Relaxed structures from a DFT study of the Si-terminated fluorite CoSi2(111) / 8.2 C atoms per nm² / Si-terminated fluorite CoSi2(111) junction

They can include metastable forms and reference structures, such as a clean host or a free molecule. Learned potentials proposed many of the starting structures, and made any amorphous part.

One of the parted halves (15 Co and 30 Si atoms), relaxed in r2SCAN with the first 30 atoms held:
45
Lattice="6.5102 0 0 -3.2551 9.3966 0 0 0 37" pbc="T T F"
Si 2.17 0 6.5
Si 5.425 1.879 6.5
Si 2.17 3.759 6.5
Si -1.085 5.638 6.5
Si 2.17 7.517 6.5
Co 0 0 7.267
Co 3.255 1.879 7.267
Co 0 3.759 7.267
Co 3.255 5.638 7.267
Co 0 7.517 7.267
Si 4.34 0 8.034
Si 1.085 1.879 8.034
Si 4.34 3.759 8.034
Si 1.085 5.638 8.034
Si -2.17 7.517 8.034
Si 0 0 9.569
Si 3.255 1.879 9.569
Si 0 3.759 9.569
Si 3.255 5.638 9.569
Si 0 7.517 9.569
Co 4.34 0 10.336
Co 1.085 1.879 10.336
Co 4.34 3.759 10.336
Co 1.085 5.638 10.336
Co -2.17 7.517 10.336
Si 2.17 0 11.103
Si 5.425 1.879 11.103
Si 2.17 3.759 11.103
Si -1.085 5.638 11.103
Si 2.17 7.517 11.103
Si 1.092 1.876 12.632
Si 4.347 3.755 12.632
Si 1.091 5.635 12.632
Si -2.163 7.514 12.632
Si 1.092 9.394 12.632
Co 5.432 1.876 13.407
Co 2.176 3.755 13.406
Co -1.079 5.634 13.406
Co 2.176 7.514 13.406
Co -1.079 9.393 13.406
Si 3.259 1.877 14.059
Si 0.004 3.757 14.06
Si 3.258 5.636 14.059
Si 0.003 7.515 14.059
Si -3.251 9.394 14.06

One of the parted halves (5 C, 24 Co and 48 Si atoms), relaxed in r2SCAN with the first 30 atoms held:
77
Lattice="6.5102 0 0 -3.2551 9.3966 0 0 0 37" pbc="T T F"
Si 5.218 1.661 24.968
Si 1.963 3.541 24.968
Si -1.292 5.42 24.968
Si 1.963 7.299 24.968
Si -1.292 9.179 24.968
Co 3.048 1.661 25.735
Co -0.207 3.541 25.735
Co 3.048 5.42 25.735
Co -0.207 7.299 25.735
Co 3.048 9.179 25.735
Si 0.878 1.661 26.502
Si 4.133 3.541 26.502
Si 0.878 5.42 26.502
Si -2.378 7.299 26.502
Si 0.878 9.179 26.502
Si 3.048 1.661 28.036
Si -0.207 3.541 28.036
Si 3.048 5.42 28.036
Si -0.207 7.299 28.036
Si 3.048 9.179 28.036
Co 0.878 1.661 28.804
Co 4.133 3.541 28.804
Co 0.878 5.42 28.804
Co -2.378 7.299 28.804
Co 0.878 9.179 28.804
Si 5.218 1.661 29.571
Si 1.963 3.541 29.571
Si -1.292 5.42 29.571
Si 1.963 7.299 29.571
Si -1.292 9.179 29.571
Si -1.353 5.621 15.68
Si 2.176 7.497 15.711
Si -1.098 9.124 15.826
Si 5.347 1.842 15.897
Si 1.938 3.467 15.88
C 3.38 6.04 16.057
Co 3.135 1.669 16.461
Co 0.028 7.154 16.471
Co 3.194 9.321 16.489
Co -0.195 3.935 16.558
C 2.853 4.889 16.842
Si -2.219 7.456 17.213
Si 0.924 1.8 17.322
Si 4.181 3.538 17.327
Si 0.978 9.214 17.254
C 0.656 5.732 17.688
C 2.067 5.54 17.924
Si 3.053 1.66 18.784
Si -0.246 3.563 18.845
Si -0.183 7.249 18.79
Si 3.08 9.214 18.786
C 2.712 6.099 19.028
Co -2.36 7.163 19.47
Co 0.887 9.147 19.55
Co 0.851 1.669 19.592
Co 4.114 3.544 19.624
Co 0.98 5.323 19.623
Si 5.186 1.666 20.348
Si -1.309 9.15 20.32
Si -1.215 5.374 20.399
Si 1.972 7.34 20.389
Si 1.971 3.447 20.461
Si 0.864 1.648 21.905
Si 4.111 3.554 21.927
Si 0.891 5.397 21.924
Si -2.364 7.291 21.86
Si 0.863 9.189 21.892
Co 5.198 1.667 22.645
Co 1.974 7.291 22.633
Co -1.305 9.158 22.633
Co 1.945 3.52 22.72
Co -1.285 5.431 22.669
Si 3.035 1.633 23.43
Si -0.227 3.533 23.433
Si 3.052 5.415 23.432
Si -0.197 7.304 23.427
Si 3.032 9.176 23.421

One of the parted halves (4 C, 19 Co and 39 Si atoms), relaxed in r2SCAN with the first 30 atoms held:
62
Lattice="6.5102 0 0 -3.2551 9.3966 0 0 0 37" pbc="T T F"
Si 2.17 0 6.5
Si 5.425 1.879 6.5
Si 2.17 3.759 6.5
Si -1.085 5.638 6.5
Si 2.17 7.517 6.5
Co 0 0 7.267
Co 3.255 1.879 7.267
Co 0 3.759 7.267
Co 3.255 5.638 7.267
Co 0 7.517 7.267
Si 4.34 0 8.034
Si 1.085 1.879 8.034
Si 4.34 3.759 8.034
Si 1.085 5.638 8.034
Si -2.17 7.517 8.034
Si 0 0 9.569
Si 3.255 1.879 9.569
Si 0 3.759 9.569
Si 3.255 5.638 9.569
Si 0 7.517 9.569
Co 4.34 0 10.336
Co 1.085 1.879 10.336
Co 4.34 3.759 10.336
Co 1.085 5.638 10.336
Co -2.17 7.517 10.336
Si 2.17 0 11.103
Si 5.425 1.879 11.103
Si 2.17 3.759 11.103
Si -1.085 5.638 11.103
Si 2.17 7.517 11.103
Si 4.34 0.007 12.64
Si 1.089 1.911 12.643
Si 4.333 3.759 12.623
Si 1.075 5.64 12.627
Si -2.168 7.511 12.618
Co 5.421 1.896 13.424
Co -1.084 5.628 13.431
Co 2.168 7.523 13.401
Co -1.105 9.39 13.375
Co 2.179 3.795 13.511
Si 3.259 5.682 14.098
Si -0.004 7.524 14.134
Si -0.001 0.008 14.167
Si 3.266 1.824 14.155
Si -0.041 3.754 14.182
Si -1.072 9.322 15.633
Si 5.397 1.869 15.716
Si 2.084 3.514 15.683
Si -1.156 5.679 15.68
Si 2.235 7.542 15.665
C 3.48 6.084 16.238
Co 0.062 7.449 16.437
Co 3.191 1.761 16.481
Co 3.255 9.395 16.465
Co -0.113 3.843 16.591
C 0.496 5.743 16.881
C 2.899 4.917 16.956
Si 1.024 1.84 17.137
C 1.483 4.869 17.122
Si 1.082 9.352 17.076
Si -2.105 7.645 17.16
Si 4.2 3.549 17.255

One of the parted halves (1 C, 20 Co and 39 Si atoms), relaxed in r2SCAN with the first 30 atoms held:
60
Lattice="6.5102 0 0 -3.2551 9.3966 0 0 0 37" pbc="T T F"
Si 5.218 1.661 24.968
Si 1.963 3.541 24.968
Si -1.292 5.42 24.968
Si 1.963 7.299 24.968
Si -1.292 9.179 24.968
Co 3.048 1.661 25.735
Co -0.207 3.541 25.735
Co 3.048 5.42 25.735
Co -0.207 7.299 25.735
Co 3.048 9.179 25.735
Si 0.878 1.661 26.502
Si 4.133 3.541 26.502
Si 0.878 5.42 26.502
Si -2.378 7.299 26.502
Si 0.878 9.179 26.502
Si 3.048 1.661 28.036
Si -0.207 3.541 28.036
Si 3.048 5.42 28.036
Si -0.207 7.299 28.036
Si 3.048 9.179 28.036
Co 0.878 1.661 28.804
Co 4.133 3.541 28.804
Co 0.878 5.42 28.804
Co -2.378 7.299 28.804
Co 0.878 9.179 28.804
Si 5.218 1.661 29.571
Si 1.963 3.541 29.571
Si -1.292 5.42 29.571
Si 1.963 7.299 29.571
Si -1.292 9.179 29.571
Si -0.369 3.559 18.945
Si -0.15 7.291 18.934
Si 3.019 1.722 18.968
Si 3.077 9.083 18.964
C 2.82 5.866 19.235
Co 3.751 4.242 19.511
Co 0.797 1.629 19.627
Co 1.126 5.334 19.592
Co -2.372 7.052 19.571
Co 0.877 9.208 19.63
Si -1.318 9.125 20.328
Si 5.179 1.66 20.385
Si -1.051 5.432 20.426
Si 1.974 7.325 20.384
Si 1.864 3.405 20.46
Si 4.106 3.589 21.848
Si 0.854 1.613 21.933
Si -2.359 7.287 21.907
Si 0.87 9.179 21.928
Si 0.937 5.411 21.951
Co 5.182 1.702 22.642
Co 1.959 3.507 22.684
Co -1.251 5.411 22.658
Co 1.982 7.299 22.655
Co -1.301 9.157 22.653
Si 3.034 1.637 23.434
Si -0.206 3.531 23.442
Si 3.076 5.407 23.432
Si -0.195 7.298 23.433
Si 3.027 9.197 23.426

One of the parted halves (3 C, 19 Co and 39 Si atoms), relaxed in r2SCAN with the first 30 atoms held:
61
Lattice="6.5102 0 0 -3.2551 9.3966 0 0 0 37" pbc="T T F"
Si 2.17 0 6.5
Si 5.425 1.879 6.5
Si 2.17 3.759 6.5
Si -1.085 5.638 6.5
Si 2.17 7.517 6.5
Co 0 0 7.267
Co 3.255 1.879 7.267
Co 0 3.759 7.267
Co 3.255 5.638 7.267
Co 0 7.517 7.267
Si 4.34 0 8.034
Si 1.085 1.879 8.034
Si 4.34 3.759 8.034
Si 1.085 5.638 8.034
Si -2.17 7.517 8.034
Si 0 0 9.569
Si 3.255 1.879 9.569
Si 0 3.759 9.569
Si 3.255 5.638 9.569
Si 0 7.517 9.569
Co 4.34 0 10.336
Co 1.085 1.879 10.336
Co 4.34 3.759 10.336
Co 1.085 5.638 10.336
Co -2.17 7.517 10.336
Si 2.17 0 11.103
Si 5.425 1.879 11.103
Si 2.17 3.759 11.103
Si -1.085 5.638 11.103
Si 2.17 7.517 11.103
Si 4.356 3.732 12.601
Si 1.032 5.636 12.614
Si -2.155 7.542 12.602
Si 1.109 1.88 12.655
Si 1.107 9.394 12.656
Co 5.441 1.897 13.414
Co 2.182 3.769 13.446
Co 2.181 7.506 13.446
Co -1.07 9.376 13.414
Co -1.124 5.637 13.46
Si 3.226 5.638 13.879
Si 0.021 0.007 14.193
Si 3.275 1.869 14.193
Si 0.016 3.762 14.183
Si 0.016 7.512 14.183
Si 5.497 1.903 15.69
Si -1.279 5.638 15.663
Si -1.014 9.368 15.69
Si 2.257 3.752 15.751
Si 2.257 7.52 15.75
Co 0.065 0.063 16.48
Co 3.318 1.812 16.479
Co 0.078 3.931 16.52
Co 0.08 7.341 16.519
C 3.462 4.94 16.669
C 3.462 6.331 16.667
C 0.306 5.636 16.86
Si 1.145 1.931 17.077
Si 1.146 9.343 17.077
Si 4.481 3.522 17.32
Si -2.027 7.749 17.32

One of the parted halves (2 C, 20 Co and 39 Si atoms), relaxed in r2SCAN with the first 30 atoms held:
61
Lattice="6.5102 0 0 -3.2551 9.3966 0 0 0 37" pbc="T T F"
Si 5.218 1.661 24.968
Si 1.963 3.541 24.968
Si -1.292 5.42 24.968
Si 1.963 7.299 24.968
Si -1.292 9.179 24.968
Co 3.048 1.661 25.735
Co -0.207 3.541 25.735
Co 3.048 5.42 25.735
Co -0.207 7.299 25.735
Co 3.048 9.179 25.735
Si 0.878 1.661 26.502
Si 4.133 3.541 26.502
Si 0.878 5.42 26.502
Si -2.378 7.299 26.502
Si 0.878 9.179 26.502
Si 3.048 1.661 28.036
Si -0.207 3.541 28.036
Si 3.048 5.42 28.036
Si -0.207 7.299 28.036
Si 3.048 9.179 28.036
Co 0.878 1.661 28.804
Co 4.133 3.541 28.804
Co 0.878 5.42 28.804
Co -2.378 7.299 28.804
Co 0.878 9.179 28.804
Si 5.218 1.661 29.571
Si 1.963 3.541 29.571
Si -1.292 5.42 29.571
Si 1.963 7.299 29.571
Si -1.292 9.179 29.571
Si 3.02 1.646 18.972
Si -0.248 3.514 18.969
Si -0.174 7.315 18.99
Si 3.074 9.182 18.997
C 2.586 4.877 19.168
C 3.726 5.559 19.179
Co 0.852 1.67 19.624
Co 4.062 3.632 19.59
Co 0.862 5.413 19.596
Co -2.356 7.308 19.61
Co 0.89 9.201 19.612
Si 5.177 1.717 20.357
Si 1.897 3.487 20.393
Si -1.226 5.441 20.392
Si 1.955 7.338 20.392
Si -1.296 9.193 20.383
Si 0.865 1.642 21.919
Si 4.134 3.534 21.91
Si 0.888 5.422 21.909
Si -2.367 7.314 21.903
Si 0.883 9.173 21.901
Co 5.21 1.663 22.664
Co 1.963 3.544 22.654
Co -1.299 5.417 22.651
Co 1.975 7.289 22.672
Co -1.282 9.177 22.681
Si 3.043 1.667 23.428
Si -0.21 3.543 23.425
Si 3.051 5.416 23.444
Si -0.203 7.291 23.423
Si 3.049 9.18 23.422

One of the parted halves (2 C, 19 Co and 39 Si atoms), relaxed in r2SCAN with the first 30 atoms held:
60
Lattice="6.5102 0 0 -3.2551 9.3966 0 0 0 37" pbc="T T F"
Si 2.17 0 6.5
Si 5.425 1.879 6.5
Si 2.17 3.759 6.5
Si -1.085 5.638 6.5
Si 2.17 7.517 6.5
Co 0 0 7.267
Co 3.255 1.879 7.267
Co 0 3.759 7.267
Co 3.255 5.638 7.267
Co 0 7.517 7.267
Si 4.34 0 8.034
Si 1.085 1.879 8.034
Si 4.34 3.759 8.034
Si 1.085 5.638 8.034
Si -2.17 7.517 8.034
Si 0 0 9.569
Si 3.255 1.879 9.569
Si 0 3.759 9.569
Si 3.255 5.638 9.569
Si 0 7.517 9.569
Co 4.34 0 10.336
Co 1.085 1.879 10.336
Co 4.34 3.759 10.336
Co 1.085 5.638 10.336
Co -2.17 7.517 10.336
Si 2.17 0 11.103
Si 5.425 1.879 11.103
Si 2.17 3.759 11.103
Si -1.085 5.638 11.103
Si 2.17 7.517 11.103
Si 4.358 3.752 12.63
Si 1.054 5.641 12.641
Si -2.152 7.53 12.63
Si 4.343 0.019 12.652
Si 1.089 1.866 12.651
Co 5.434 1.889 13.432
Co 2.178 3.749 13.369
Co 2.178 7.533 13.369
Co -1.077 9.392 13.434
Co -1.112 5.641 13.487
Si 3.223 5.641 14.038
Si 3.261 1.904 14.186
Si 0.02 3.758 14.192
Si 0.021 7.525 14.194
Si -3.249 9.379 14.186
Si 2.116 3.852 15.648
Si 2.117 7.431 15.647
Si 2.205 0.043 15.725
Si 5.46 1.842 15.723
Si -0.884 5.643 15.781
C 2.699 5.641 16.032
Co 3.255 2.072 16.485
Co 0.025 3.664 16.482
Co 0.029 7.62 16.485
Co 3.255 9.212 16.485
C 3.866 5.643 16.872
Si 4.304 0.124 17.128
Si 1.05 1.767 17.126
Si 4.449 3.846 17.24
Si -2.059 7.44 17.242

One of the parted halves (3 C, 20 Co and 39 Si atoms), relaxed in r2SCAN with the first 30 atoms held:
62
Lattice="6.5102 0 0 -3.2551 9.3966 0 0 0 37" pbc="T T F"
Si 5.218 1.661 24.968
Si 1.963 3.541 24.968
Si -1.292 5.42 24.968
Si 1.963 7.299 24.968
Si -1.292 9.179 24.968
Co 3.048 1.661 25.735
Co -0.207 3.541 25.735
Co 3.048 5.42 25.735
Co -0.207 7.299 25.735
Co 3.048 9.179 25.735
Si 0.878 1.661 26.502
Si 4.133 3.541 26.502
Si 0.878 5.42 26.502
Si -2.378 7.299 26.502
Si 0.878 9.179 26.502
Si 3.048 1.661 28.036
Si -0.207 3.541 28.036
Si 3.048 5.42 28.036
Si -0.207 7.299 28.036
Si 3.048 9.179 28.036
Co 0.878 1.661 28.804
Co 4.133 3.541 28.804
Co 0.878 5.42 28.804
Co -2.378 7.299 28.804
Co 0.878 9.179 28.804
Si 5.218 1.661 29.571
Si 1.963 3.541 29.571
Si -1.292 5.42 29.571
Si 1.963 7.299 29.571
Si -1.292 9.179 29.571
C 0.601 5.419 17.987
C 1.961 5.421 18
C 3.126 5.424 18.611
Si -0.174 3.727 18.833
Si -0.172 7.113 18.833
Si 3.027 1.738 18.916
Si 3.029 9.099 18.917
Co 0.79 1.657 19.523
Co 4.051 3.875 19.543
Co 4.059 6.972 19.542
Co 0.793 9.183 19.523
Co 1.259 5.419 19.877
Si 5.125 1.735 20.291
Si -1.383 9.105 20.289
Si 1.942 3.375 20.426
Si 1.945 7.463 20.425
Si -1.011 5.42 20.467
Si 0.847 1.634 21.857
Si 4.135 3.554 21.886
Si -2.374 7.285 21.886
Si 0.847 9.204 21.856
Si 0.892 5.42 22.091
Co 5.196 1.669 22.619
Co -1.314 9.17 22.618
Co 1.972 3.502 22.681
Co -1.301 5.419 22.677
Co 1.972 7.339 22.681
Si 3.041 1.626 23.424
Si -0.222 3.516 23.438
Si 3.057 5.42 23.449
Si -0.223 7.324 23.437
Si 3.042 9.214 23.425
